Relaxed surfaces of InAl3Te6 (P32)

Miller indices refer to the conventional cell with roughly a = 7.4 Å, c = 20.8 Å. A slab's termination, or an adsorbate's site, needn't be the most stable one. Unless it was free, the lattice is the bulk crystal's, which may come from another functional.

A (01-11) slab (18 Al, 6 In and 36 Te atoms), relaxed in r2SCAN+rVV10 with the first 22 atoms held:
60
Lattice="7.3867 0 0 -3.6933 21.7617 0 0 0 26.6308" pbc="T T F"
Te -1.142 10.311 11.093
Te -0.037 2.769 11.275
Te -2.473 17.301 11.353
Te -1.366 21.38 12.227
In -1.231 7.747 12.279
Te -0.314 14.163 12.399
Te 1.497 6.934 12.479
Al 1.145 4.333 12.929
Al 0.152 11.62 13.038
Al -1.248 18.841 13.005
Te 3.684 3.566 13.346
Te 2.509 10.655 13.33
Te 1.278 18.055 13.284
Te 6.204 0.147 13.997
Al 3.681 0.98 14.041
Al 1.196 15.512 14.12
Te 3.526 14.48 14.183
Te 4.827 7.361 14.62
Al 2.396 19.545 15.218
Te -0.151 4.342 15.271
Te -1.269 11.423 15.307
Te -2.401 18.895 15.419
Te -2.568 16.303 7.297
Te -0.148 12.578 7.994
Te -1.508 20.096 8.227
Al -2.175 14.021 8.342
Te 1.869 4.915 8.439
Te 3.899 3.035 8.766
Te 2.533 9.273 9.018
Al -1.036 17.497 9.004
Te 1.423 16.861 9.064
In 3.762 0.296 9.729
In 1.039 14.244 9.871
Te 1.959 20.059 10.024
Te 5.21 6.297 10.112
Al 2.62 6.91 10.053
Te 3.659 13.286 10.282
Al -2.947 19.758 10.354
Al 3.562 10.654 10.973
Al 5.045 3.877 11.063
In -2.729 16.08 16.085
In -0.141 1.764 16.19
Al -1.14 8.878 16.179
Te 1.377 8.178 16.27
Te 2.624 0.85 16.356
Te 0.029 15.441 16.477
Al 1.247 5.758 17.22
Al 0.02 12.859 17.157
Te 2.424 11.874 17.396
Te 1.306 19.062 17.498
Al 1.054 21.548 17.535
Te 3.521 4.571 17.595
Al 5.164 6.312 18.391
Te 5.042 8.866 18.524
Al 3.968 13.576 18.511
Te 3.55 16.081 18.618
Te 6.202 1.475 18.694
In 1.779 9.243 19.185
Te -0.09 5.318 19.375
Te -1.229 12.628 19.402

A (01-11) slab (18 Al, 6 In and 36 Te atoms), relaxed in r2SCAN+rVV10 with the first 33 atoms held:
60
Lattice="7.3867 0 0 -3.6933 21.7617 0 0 0 29.4163" pbc="T T F"
Al 4.839 6.213 11.593
Al 3.845 13.501 11.702
Al 2.445 20.721 11.669
Te -2.416 19.936 11.949
Te -0.009 5.447 12.011
Te -1.184 12.536 11.994
Te 2.51 2.027 12.662
Al -0.012 2.861 12.705
Te -0.167 16.36 12.847
Al -2.497 17.393 12.784
Te 1.134 9.241 13.284
Te 3.543 6.222 13.935
Al -1.297 21.425 13.882
Te 2.425 13.304 13.971
Te 1.292 20.776 14.083
In 3.916 3.514 14.651
In 1.008 18.022 14.651
Al 2.51 10.759 14.802
Te 5.035 9.994 14.927
Te 6.42 2.529 15.046
Te 3.718 17.316 15.151
Al 4.978 7.486 15.806
Al 3.656 14.748 15.835
Te -1.142 14.072 15.872
Te -0.037 6.53 16.054
Te -2.473 21.062 16.132
Te 2.327 3.379 17.005
In -1.231 11.508 17.057
Te -0.314 17.924 17.177
Te 1.497 10.695 17.257
Al 1.145 8.094 17.707
Al 2.445 0.84 17.784
Al 0.152 15.381 17.816
Te -1.226 10.869 7.758
Te -0.833 6.035 7.908
Al -0.749 8.505 8.798
Te 1.884 8.298 8.892
Al 1.179 5.875 9.634
Al -0.126 11.919 9.795
Te 2.522 12.19 9.767
Te 3.493 4.658 9.955
Te 6.195 1.337 10.724
Te 3.623 16.009 10.974
In 2.764 9.674 11.11
Te 5.439 8.726 11.239
Te 1.253 21.686 18.003
Te 3.693 7.34 18.124
Te 2.509 14.426 18.19
Al 3.598 4.765 18.863
Te 6.002 3.67 19.037
Te 3.268 18.241 19.24
Al 0.928 19.285 19.19
Al 6.202 1.136 20.045
Te -0.099 8.318 19.997
Te 1.457 1.04 20.14
In 0.247 5.645 20.164
In -2.986 20.134 20.852
Te 2.575 4.718 21.215
Te -0.459 18.973 21.37
Te 2.269 21.549 22.24

A (11-20) slab (27 Al, 9 In and 54 Te atoms), relaxed in r2SCAN+rVV10 with the first 40 atoms held:
90
Lattice="12.7941 0 0 0 20.8002 0 0 0 27.8124" pbc="T T F"
Al 9.103 3.479 12.126
Te 5.025 6.112 12.057
Al 5.028 3.456 12.175
Te 9.575 6.097 12.24
Al 4.962 13.814 12.239
In 8.983 13.867 12.192
Te 0.726 16.337 12.239
Te 5.008 16.49 12.154
Te 9.363 16.665 12.281
Te 0.751 5.875 12.456
Te 6.982 19.964 13.109
Te 7.124 9.732 13.272
Te 11.581 19.742 13.256
Al 2.891 6.88 13.41
Te 11.406 9.404 13.386
Te 2.795 9.557 13.414
Al 2.802 17.323 13.386
Te 2.701 19.979 13.447
In 7.236 6.933 13.646
Al 7.119 17.345 13.574
In 9.369 0 14.431
Te 0.662 2.47 14.644
Al 9.366 10.412 14.568
Te 0.462 12.809 14.557
Al 4.941 20.747 14.619
Te 4.992 2.623 14.701
Te 9.102 2.799 14.715
Al 4.964 10.39 14.708
Te 5.068 13.045 14.765
Te 9.031 13.03 14.919
Te 11.422 6.112 15.75
Al 2.706 3.479 15.819
Te 11.405 16.49 15.848
Al 11.425 3.456 15.868
Te 3.178 6.097 15.933
Al 11.359 13.814 15.933
In 2.586 13.867 15.885
Te 7.123 16.337 15.932
Te 2.966 16.665 15.974
Te 7.148 5.875 16.149
Te 0.437 13.086 7.26
Te 0.851 2.614 7.425
Te 11.372 6.164 8.363
Te 3.14 6.299 8.429
Te 3.21 16.379 8.516
Te 7.298 5.044 8.815
Te 4.258 11.17 8.765
In 2.765 13.614 8.815
Te 11.529 16.721 8.768
Al 11.962 3.743 8.901
Al 2.501 3.921 8.934
Al 11.904 14.161 9.049
Te 8.963 9.311 9.527
Te 0.993 19.92 9.546
Te 0.587 9.775 9.599
Te 9.493 20.28 9.598
Al 9.158 6.738 9.759
Al 1.172 17.27 9.839
In 0.931 7.012 9.975
Te 7.135 2.845 10.528
In 3.943 20.108 10.534
Te 6.84 12.917 10.736
Al 11.676 0.111 10.84
Al 10.58 18.291 10.756
Te 3.021 2.412 10.926
Al 11.058 10.056 10.898
Al 2.799 10.712 10.882
Te 11.336 12.781 11.137
Te 11.56 2.757 11.25
Te 2.452 13.209 11.646
Te 0.402 20.208 16.221
Al 9.294 7.177 16.49
Al 9.204 17.61 16.486
Al 12.2 11.109 16.877
Al 0.751 17.733 17.014
Te 5.122 19.855 17.031
Te 5.277 9.553 17.115
Te 9.632 9.717 17.092
Te 1.112 9.264 17.222
Te 9.095 20.069 17.198
Al 3.124 10.768 17.696
In 2.686 0.07 17.803
Al 11.522 0.152 18.097
In 0.855 5.926 18.1
Te 11.035 2.673 18.311
Te 2.834 2.785 18.341
Te 11.405 13.03 18.363
Te 2.959 13.138 18.54
Te 1.602 18.442 19.471
Te 12.032 19.589 20.277

A (10-10) slab (18 Al, 6 In and 36 Te atoms), relaxed in r2SCAN+rVV10 with the first 18 atoms held:
60
Lattice="7.3867 0 0 0 20.8002 0 0 0 25.4597" pbc="T T F"
In 0.223 0 11.515
Te 7.236 2.799 11.627
Te 2.509 9.404 11.628
Al 0.152 10.412 11.632
Te 2.727 19.742 11.603
Te 4.914 16.337 11.692
Te 7.073 13.03 11.769
Te 4.827 5.875 11.893
Te 3.526 12.809 13.567
Te 3.656 2.47 13.743
Te 1.342 6.112 13.684
Te 6.118 9.557 13.744
Al 6.138 17.323 13.723
Te 6.02 19.979 13.726
Al 1.285 3.456 13.787
Al 6.203 6.88 13.789
Al 1.196 13.814 13.81
Te 1.278 16.49 13.76
Te 3.419 4.976 5.939
Te 6.981 13.283 7.008
Te 2.907 9.244 7.086
Te 7.089 2.956 7.352
Te 2.412 20.252 7.421
Al 2.807 6.755 7.636
Te 4.522 16.858 7.66
Al 5.023 4.435 7.879
Al 4.952 14.321 8.091
Al 2.643 18.352 9.091
Te 6.179 20.181 9.179
Al 1.129 3.623 9.383
In 5.861 6.674 9.416
Te 6.243 9.613 9.419
Al 3.635 10.065 9.416
In 0.934 13.798 9.35
Al 3.669 0.355 9.485
Te 3.548 12.845 9.629
Al 5.996 17.597 9.748
Te 3.656 2.948 9.79
Te 1.376 6.206 9.772
Te 1.003 16.577 9.953
Te 2.518 19.989 15.257
Al 4.801 3.537 15.8
Te 2.454 9.553 15.83
In 4.621 13.875 15.835
Al 0.092 20.729 15.826
Al 7.319 10.443 15.935
Te 7.347 2.587 15.973
Al 2.324 17.476 16.011
Te 0.006 13.096 16.053
Te 4.901 16.69 16.053
Te 5.327 6.122 16.153
In 2.546 6.704 16.19
In 4.247 0.408 17.257
Al 4.013 10.793 17.524
Te 6.156 9.54 18.058
Te 6.732 19.609 18.053
Te 3.669 3.174 18.204
Te 3.484 13.128 18.275
Te 1.105 17.317 18.255
Te 1.776 5.286 18.406

A (11-28) slab (45 Al, 15 In and 90 Te atoms), relaxed in r2SCAN+rVV10 with the first 30 atoms held:
150
Lattice="12.7941 0 0 0 36.134 0 0 0 23.402" pbc="T T F"
Te 0.727 14.539 11.422
Te 9.102 2.668 11.544
Te 0.585 32.376 11.466
In 2.972 33.938 11.543
Al 2.706 3.962 11.624
Te 5.025 8.441 11.556
Te 9.192 14.554 11.647
Al 2.969 15.99 11.612
Te 5.008 26.575 11.631
Te 9.363 26.78 11.56
Te 9.098 32.661 11.648
Te 4.992 2.555 11.679
Al 11.425 3.989 11.67
Te 9.575 8.582 11.674
Al 2.891 9.991 11.707
Al 11.361 16.092 11.711
Te 5.068 20.687 11.698
In 2.586 22.076 11.671
Al 11.359 22.084 11.742
Al 2.802 28.062 11.659
Al 7.119 28.229 11.749
Te 5.184 32.368 11.731
Al 11.338 34.061 11.694
Te 0.662 2.42 11.771
In 7.236 10.213 11.8
Te 5.009 14.443 11.756
Te 0.462 20.381 11.772
Te 9.031 20.805 11.799
Te 0.726 26.557 11.804
Te 0.751 8.632 11.98
Te 0.459 14.828 6.546
Te 5.134 26.229 6.778
Te 0.686 32.766 6.88
Te 0.735 2.451 7.036
Te 5.013 8.526 7.129
Te 9.141 32.747 7.118
Te 4.942 14.301 7.239
Te 0.743 20.551 7.161
Te 9.331 20.753 7.22
Te 4.989 2.366 7.338
Te 9.576 2.355 7.304
Te 0.731 8.559 7.319
Te 9.012 14.61 7.343
Te 0.597 26.297 7.312
Te 9.141 26.471 7.307
Te 4.925 32.457 7.298
Te 9.28 8.504 7.373
Te 5.012 20.575 7.444
In 2.693 15.673 7.829
In 3.163 27.528 7.755
Al 11.333 33.738 7.842
Al 2.675 3.532 7.903
Al 3.075 9.666 7.908
Al 11.246 15.641 7.854
Al 2.663 21.742 7.919
Al 2.818 33.713 7.877
In 7.38 3.719 8.078
Al 11.321 9.757 8.123
Al 7.249 21.85 8.1
Al 11.248 27.612 8.054
Te 7.116 11.471 9.256
Te 6.961 29.318 9.281
In 9.231 31.013 9.298
Al 9.157 0.959 9.446
Te 11.356 5.32 9.375
Al 9.248 13.055 9.41
Te 11.655 29.677 9.391
Te 2.653 35.822 9.419
Al 5.085 0.892 9.548
Te 3.187 5.542 9.521
Al 9.296 7.037 9.509
Te 11.544 11.822 9.513
Al 5.021 13.106 9.533
Te 6.952 17.336 9.479
Te 11.544 17.624 9.519
In 9.051 19.116 9.451
Te 11.369 23.483 9.485
Te 3.049 23.824 9.487
Al 9.2 25.082 9.492
Te 2.711 29.648 9.529
Al 4.979 31.08 9.507
Te 7.121 35.492 9.539
Te 6.996 5.863 9.61
Te 2.762 11.63 9.625
Al 5.041 18.999 9.611
Te 11.499 35.687 9.574
In 0.768 7.019 9.727
Te 2.627 17.797 9.664
Te 6.976 23.76 9.688
Al 0.694 25.077 9.672
Te 7.18 17.584 13.4
Te 11.382 11.453 13.486
Te 7.004 35.46 13.46
Te 2.713 5.698 13.633
Te 11.385 29.562 13.569
Te 2.971 29.78 13.679
Al 4.955 0.948 13.833
In 9.413 0.914 13.765
Te 11.41 5.619 13.769
Al 9.052 7.033 13.805
Te 3.167 11.583 13.834
Te 11.463 17.484 13.847
Te 2.817 17.582 13.765
Al 5.04 19.087 13.816
Al 9.438 19.057 13.763
Te 11.553 23.727 13.82
Al 9.158 31.1 13.794
Al 0.694 31.154 13.83
Te 11.595 35.419 13.849
Te 2.69 35.669 13.806
Te 7.058 5.43 13.889
Al 5.086 7.065 13.854
In 0.793 13.143 13.901
Al 9.265 13.057 13.866
In 9.009 25.186 13.909
Te 7.069 29.614 13.89
Te 6.936 23.429 14.03
Te 2.704 23.803 13.959
Al 5.07 25.171 13.956
Te 7.111 11.707 14.085
Al 11.559 21.55 15.27
In 2.698 3.532 15.373
Al 11.271 3.601 15.437
Al 2.644 9.554 15.393
Al 11.344 9.698 15.407
In 7.25 15.708 15.444
Al 2.913 21.668 15.432
Al 3.003 33.644 15.408
Al 7.07 33.689 15.356
Al 3.083 15.673 15.522
In 2.614 27.762 15.574
Al 11.278 27.929 15.604
Te 9.247 32.556 15.94
Te 5.008 2.25 16.03
Te 9.114 2.468 16.044
Te 9.228 8.461 15.967
Te 9.562 14.434 16.028
Te 5.044 20.412 16.016
Te 9.394 20.437 15.954
Te 0.821 32.491 16.016
Te 4.744 8.34 16.078
Te 0.881 14.623 16.202
Te 4.922 26.502 16.164
Te 9.17 26.73 16.213
Te 0.829 20.717 16.509
Te 5.047 32.856 16.643
Te 0.481 2.755 16.725
Te 0.583 9.047 16.768
Te 5.065 14.94 16.868
Te 0.429 27.286 17.079

A (01-12) slab (18 Al, 6 In and 36 Te atoms), relaxed in r2SCAN+rVV10 with the first 25 atoms held:
60
Lattice="7.3867 0 0 0 24.4201 0 0 0 25.4131" pbc="T T F"
In 2.462 4.551 10.634
Te 7.22 11.546 10.791
Te 6.203 7.629 10.923
Te 1.292 16.13 10.883
Te 2.727 19.774 10.935
Te 3.656 23.9 10.908
Te 5.19 3.813 11.031
Al 4.839 1.408 12.118
In 1.008 13.606 12.122
Te 2.425 8.868 12.645
Te 6.02 21.087 12.619
Te 7.377 0.77 12.714
Te 3.718 13.048 12.782
Te 4.914 16.92 12.794
Te 1.134 4.763 12.997
Al 6.138 18.824 14.008
Al 7.374 22.86 14.034
Al 2.51 6.612 14.086
Al 3.656 10.733 14.088
Te 2.51 22.043 14.201
Te 6.245 10.087 14.293
Te 3.543 2.003 14.383
Te 5.035 5.902 14.399
Te 1.278 18.134 14.475
Te 7.073 14.144 14.592
Te 2.543 17.63 6.923
Te 6.168 5.089 7.111
Te 5.606 0.704 7.641
Te 0.218 23.296 8.574
Al 6.27 3.023 8.715
Te 6.281 18.714 8.724
Te 2.473 6.722 8.802
Al 2.816 15.974 8.823
Al 3.69 18.948 8.799
Te 1.485 2.546 8.942
Al 7.208 6.586 8.887
Te 3.533 10.706 8.937
Te 5.034 14.68 9.051
Al 3.793 8.546 10.346
In 0.19 20.862 10.255
Al 1.332 0.414 10.451
Al 4.8 12.295 10.494
Al 6.096 16.708 10.503
Al 0.393 11.773 15.343
In 4.297 23.928 15.398
Al 4.913 3.79 15.929
Al 2.292 20.113 16
Al 1.131 15.945 16.054
Te 4.916 19.49 16.305
Te 1.336 7.13 16.391
Te 2.538 10.986 16.411
Te 7.206 2.734 16.514
Te 3.383 14.779 16.517
Te 6.639 22.905 16.54
In 5.587 7.883 16.723
Al 1.458 4.606 16.906
In 5.008 16.816 17.087
Te 3.557 3.841 18.114
Te 1.245 20.953 18.094
Te 7.349 16.232 18.313

A (2-1-11) slab (27 Al, 9 In and 54 Te atoms), relaxed in r2SCAN+rVV10 with the first 45 atoms held:
90
Lattice="12.7941 0 0 6.3971 21.1256 0 0 0 28.8171" pbc="T T F"
In 15.766 19.658 12.08
Al 2.891 5.485 12.278
Al 4.962 12.517 12.337
In 8.983 12.577 12.299
Al 11.338 19.573 12.256
In 7.236 5.496 12.519
Te 7.124 8.317 12.64
Te 0.662 0.928 12.721
Te 11.406 7.974 12.695
Te 2.795 8.12 12.749
Te 5.008 15.167 12.721
Te 4.992 1.068 12.804
Te 9.102 1.238 12.849
Te 13.52 15.001 12.778
Te 9.363 15.317 12.877
Al 9.366 8.76 14.035
Al 2.706 1.715 14.055
Al 11.425 1.684 14.099
Al 15.596 15.771 14.079
Al 4.964 8.714 14.169
Al 7.119 15.76 14.269
Te 6.982 18.42 14.269
Te 11.422 4.32 14.447
Te 13.256 11.122 14.443
Te 11.581 18.176 14.374
Te 3.178 4.273 14.625
Te 15.495 18.375 14.604
Te 5.068 11.318 14.689
Te 7.148 4.017 14.799
Te 9.031 11.277 14.839
In 9.369 19.012 15.716
Al 9.288 4.84 15.914
In 15.38 11.931 15.936
Al 17.735 18.927 15.892
Al 11.359 11.871 15.973
In 13.634 4.85 16.155
Te 5.009 7.328 16.331
Te 13.521 7.671 16.277
Te 7.059 0.282 16.358
Te 11.389 0.422 16.44
Te 9.192 7.474 16.385
Te 7.123 14.356 16.414
Te 11.405 14.521 16.358
Te 2.705 0.592 16.486
Te 15.76 14.671 16.513
Te 13.978 13.12 7.296
Te 4.364 8.198 8.698
In 16.397 14.198 8.925
Te 7.15 1.774 9.023
Te 13.423 9.269 8.957
Al 12.404 13.592 9.089
Te 11.835 16.123 9.212
In 14.835 6.819 9.28
Te 16.391 17.512 10.135
Al 2.983 9.563 10.41
Te 13.777 4.752 10.664
Te 5.032 5.009 10.742
Te 6.87 11.97 10.664
Te 13.298 19.365 10.656
Al 5.458 2.485 10.761
Al 8.77 2.763 10.758
Te 9.487 5.138 10.817
Te 9.158 19.212 10.786
Al 11.875 9.663 10.948
Al 13.984 16.815 10.935
Al 10.06 16.905 10.995
Te 15.532 12.033 11.1
Te 11.518 12.195 11.101
Al 11.375 8.6 17.225
Al 9.052 1.405 17.748
Al 9.267 15.314 17.662
Te 13.01 17.665 17.704
Al 3.033 8.281 17.774
Al 13.483 15.102 17.866
Al 5.02 0.841 17.999
Te 8.604 17.82 18.115
Te 17.353 17.821 18.147
Te 9.521 3.884 18.248
Te 11.099 10.811 18.351
Te 15.67 10.776 18.415
Te 13.725 3.416 18.455
In 15.072 19.418 18.459
Te 5.385 3.316 18.725
Al 3.187 4.533 18.954
Al 10.966 18.115 19.266
Te 3.169 6.884 19.941
Te 9.013 0.38 20.122
Te 12.901 14.177 20.227
Te 10.505 15.531 20.22
Te 11.079 20.504 20.163

A (01-13) slab (27 Al, 9 In and 54 Te atoms), relaxed in r2SCAN+rVV10 with the first 45 atoms held:
90
Lattice="7.3867 0 0 -3.6933 28.3011 0 0 0 30.0714" pbc="T T F"
Te -1.269 12.304 11.872
Te -2.416 21.748 11.883
Te -0.037 2.757 11.975
In 0.223 27.732 12.013
Al 1.145 4.881 12.79
Te 3.38 17.856 12.766
Te 2.727 27.014 12.795
Al -0.037 14.412 12.928
Te 4.827 8.343 13.008
Al -1.297 23.927 12.983
Te 2.552 13.817 13.254
Te 1.292 23.428 13.446
Te 3.684 4.371 13.498
Al -1.184 10.368 13.72
Al -2.497 19.816 13.735
Te 2.327 0.326 14.195
Te 1.342 9.731 14.164
Te -0.167 18.912 14.238
Al 3.845 15.838 14.441
Te -0.151 5.902 14.899
Te -1.184 15.095 15.122
In 1.008 21.19 15.147
Al 3.681 2.339 15.242
Te -2.473 24.572 15.169
In 2.462 12.018 15.431
Te 6.204 1.568 15.563
Te 3.718 20.77 15.903
Al 1.285 7.85 16.04
Te 5.19 11.371 15.962
Al -1.248 26.674 15.994
Te 2.425 16.642 16.573
Te 1.278 26.086 16.585
In 0.223 3.769 16.714
Te 3.656 7.095 16.676
Te 2.727 3.051 17.496
Al 4.839 9.219 17.492
Te -0.314 22.193 17.468
Al 3.656 18.75 17.629
Te 1.134 12.681 17.709
Al 2.396 28.265 17.685
Te -1.142 18.155 17.955
Te -2.401 27.766 18.147
Te -0.009 8.709 18.2
Al 2.51 14.706 18.421
Al 1.196 24.154 18.437
Te 2.414 7.44 7.226
Te 0.971 17.416 7.337
Te -0.251 13.464 7.865
Te 6.083 9.425 8.538
Te 2.063 3.141 8.614
Al 3.425 9.285 8.69
Te 4.873 19.088 8.733
Al 2.339 18.981 8.809
Al 1.152 15.375 8.959
Al 2.696 5.681 9.122
Te 2.492 24.121 9.299
Te 5.29 5.376 9.486
Al -0.036 11.594 9.595
Te 3.547 14.555 9.558
Te 4.064 1.622 9.884
Te 2.392 10.895 10.304
In 4.771 16.866 10.396
Te 0.94 20.421 10.372
In 6.279 7.696 10.779
Te -1.145 25.512 10.811
Al 3.626 25.686 10.864
Te 1.612 6.93 11.241
Te 0.063 16.387 11.203
Al 2.42 22.334 11.23
Al 5.04 3.593 11.372
Al 0.392 20.013 18.669
Te 5.929 4.712 18.816
Te 5.028 14.098 18.827
Te 3.435 23.143 19.211
In -2.329 25.249 19.382
Te 3.47 10.211 19.523
Al -0.001 6.679 19.945
Te 2.543 19.46 19.861
Te 5.27 0.654 20.021
Al 6.974 2.623 20.059
Te 2.242 5.618 20.627
Te 1.332 15.674 20.579
Te 0.051 24.94 20.625
Al 4.883 12.264 20.719
In -1.763 16.452 20.711
In 3.886 7.77 20.812
Te -0.213 11.358 21.521
Al 1.42 13.272 21.523
Te 6.197 7.286 22.137
Te 3.526 12.761 22.846

A (10-12) slab (36 Al, 12 In and 72 Te atoms), relaxed in r2SCAN+rVV10 with the first 40 atoms held:
120
Lattice="14.7734 0 0 0 24.4201 0 0 0 25.2467" pbc="T T F"
Te 2.425 0.709 11.065
Te 9.811 0.709 11.065
Te 6.02 12.947 11.062
Te 13.407 12.947 11.062
Te 3.38 4.702 11.203
Te 10.766 4.702 11.203
Te 7.236 17.13 11.171
Te 14.623 17.13 11.171
Te 4.986 8.909 11.303
Te 12.373 8.909 11.303
Te 1.497 20.939 11.274
Te 8.883 20.939 11.274
Al 2.396 9.489 11.658
Al 9.783 9.489 11.658
In 6.156 21.626 11.754
In 13.542 21.626 11.754
Te 7.22 3.572 12.619
Te 14.606 3.572 12.619
Te 2.51 11.966 12.628
Te 9.897 11.966 12.628
Te 3.656 15.742 12.801
Te 11.043 15.742 12.801
Te 1.221 7.559 12.87
Te 8.608 7.559 12.87
Te 6.245 24.209 12.897
Te 13.632 24.209 12.897
Te 4.827 19.612 13.009
Te 12.214 19.612 13.009
Al 7.374 12.483 13.283
Al 14.761 12.483 13.283
Al 3.656 0.263 13.38
Al 11.043 0.263 13.38
Al 4.889 4.3 13.353
Al 12.276 4.3 13.353
Al 1.285 16.559 13.355
Al 8.672 16.559 13.355
Te 6.42 10.506 14.579
Te 13.807 10.506 14.579
Te 2.509 22.756 14.632
Te 9.896 22.756 14.632
Te 3.465 6.982 7.23
Te 13.784 15.89 7.222
Te 12.482 10.287 7.342
Te 5.487 11.531 7.367
Te 1.103 22.328 7.398
Te 8.739 23.369 7.359
Te 2.438 2.814 7.477
Te 7.254 18.646 7.498
Te 0.148 19.633 7.519
Te 9.953 3.376 7.596
Te 9.485 14.407 7.838
Al 11.399 15.972 8.044
Te 2.481 13.544 8.426
Al 0.26 3.573 8.536
Al 1.336 7.451 8.488
Al 7.526 3.539 8.575
Te 7.334 6.09 8.589
Al 5.042 13.79 8.605
In 7.049 15.673 8.639
In 11.291 8.182 8.668
Al 5.111 19.546 8.659
Al 12.58 20.007 8.656
Al 10.048 5.789 8.855
Te 3.486 17.663 8.886
Te 6.123 1.528 8.991
Te 13.513 1.616 9.002
Te 14.143 5.939 9.012
Te 5.053 22.116 9.101
Te 12.31 22.436 9.24
Te 8.699 9.845 9.333
Te 1.276 9.928 9.29
Te 11.089 18.112 9.539
Al 3.817 2.558 9.649
In 0.338 14.846 9.563
Al 2.469 22.712 9.63
Al 9.649 22.862 9.553
In 4.716 6.675 9.667
Al 6.248 10.739 9.682
Al 13.476 10.67 9.685
Al 11.24 2.513 9.8
Al 1.369 18.778 9.815
Al 8.531 18.868 9.768
Te 12.368 6.773 14.249
Te 14.735 14.703 14.719
Al 6.821 7.845 14.76
Te 7.34 14.673 14.766
Te 1.36 18.729 14.793
Te 8.74 18.741 14.829
Te 3.658 2.482 14.867
Te 11.077 2.568 14.895
In 0.849 3.107 15.118
In 8.292 3.341 15.125
Te 4.722 6.319 15.098
Al 9.992 7.372 15.115
In 11.399 11.749 15.064
Al 4.775 15.495 15.123
Al 12.203 15.581 15.128
Al 6.185 19.263 15.144
Al 2.36 7.574 15.15
In 3.622 11.482 15.229
Al 13.63 19.482 15.189
Al 7.592 23.804 15.186
Al 14.63 23.572 15.355
Al 13.687 7.054 16.419
Te 8.24 6.07 16.474
Te 6.391 21.732 16.509
Te 1.07 5.697 16.707
Te 10.28 9.511 16.676
Te 5.031 17.561 16.743
Te 12.499 17.629 16.714
Te 13.741 21.611 16.704
Te 7.272 1.408 16.788
Te 2.583 9.476 16.816
Te 3.775 13.751 16.766
Te 11.117 13.872 16.775
Te 14.715 1.232 16.892
Te 3.945 22.91 16.985
In 1.757 16.844 17.253
In 9.376 16.888 17.34
Te 12.49 8.568 18.087

A (10-13) slab (27 Al, 9 In and 54 Te atoms), relaxed in r2SCAN+rVV10 with the first 36 atoms held:
90
Lattice="7.3867 0 0 3.6933 28.3011 0 0 0 28.2902" pbc="T T F"
In 4.702 12.207 11.693
Al 3.681 21.547 11.717
Te 7.35 24.837 11.872
In 6.156 2.511 11.977
Te 2.425 6.082 11.976
Te 8.664 15.505 11.988
Al 6.138 16.141 12.526
Te 2.727 19.357 12.608
Al 4.978 25.532 12.573
Te 4.827 0.293 12.821
Te 3.38 9.974 12.88
In 7.609 20.194 13.26
Te 6.245 4.826 13.596
Te 3.684 23.448 13.603
Te 4.986 14.082 13.788
Te 7.22 8.592 14.051
Al 8.532 24.195 14.055
Al 3.656 5.198 14.162
Al 2.396 14.583 14.247
Te 6.02 18.091 14.329
Te 5.035 27.554 14.298
Al 4.889 9.165 14.912
Al 9.896 28.047 14.896
Te 2.509 3.066 15.019
Te 8.608 12.456 15.066
Te 7.236 22.175 15.241
Al 7.538 3.804 15.706
Te 2.51 16.827 15.677
Te 3.718 7.082 16.037
Te 8.883 25.892 16.076
In 8.395 7.869 16.395
Al 7.374 17.209 16.419
Te 3.656 20.5 16.573
Te 6.118 1.744 16.678
Te 4.971 11.167 16.689
In 6.156 26.475 16.678
Te 7.341 0.829 7.306
Te 6.948 11.756 7.296
Te 4.84 19.71 7.291
Te 6.528 23.949 7.287
Te 1.203 4.291 8.036
Al 5.156 1.206 8.542
Te 6.565 14.24 8.612
Te 8.458 18.156 8.618
Al 2.698 20.051 8.555
Te 7.308 27.555 8.577
Te 2.35 9.312 8.907
In 4.522 24.053 8.877
In 1.095 6.81 8.982
Al 7.218 10.245 9.325
Al 1.285 0.055 9.388
Te 5.863 7.929 9.438
Te 3.24 12.638 9.371
Al 6.108 18.919 9.401
Te 5.022 3.632 9.608
Te 9.671 22.448 9.637
Al 2.475 3.888 10.242
Al 8.343 13.489 10.307
Te 4.943 16.753 10.348
Te 3.61 26.323 10.457
Al 3.714 8.235 10.947
Te 6.2 21.102 10.979
Te 1.48 1.791 11.46
Te 7.365 11.392 11.646
Al 2.519 11.932 17.174
Al 8.678 21.165 17.311
Te 6.189 14.995 17.356
Te 7.022 5.685 17.52
Te 2.364 0.722 18.078
In 3.683 16.084 18.134
Te 4.595 24.739 18.064
Te 7.294 19.047 18.294
Te 1.791 9.647 18.421
Al 5.399 12.845 18.751
Al 4.683 19.778 18.84
Al 7.344 1.21 18.997
Te 8.673 23.05 19.089
Te 2.871 13.521 19.237
Al 6.152 23.058 19.189
Al 4.162 0.862 19.88
Al 0.871 5.556 19.862
Te 9.749 27.514 20.04
Te 3.423 5.948 20.13
Al 7.188 9.609 20.053
Te 3.643 17.804 20.186
In 4.441 3.466 20.253
Te 4.88 21.537 20.739
Te 7.333 3.225 20.771
Te 6.383 11.846 20.912
Te 6.929 7.395 21.231
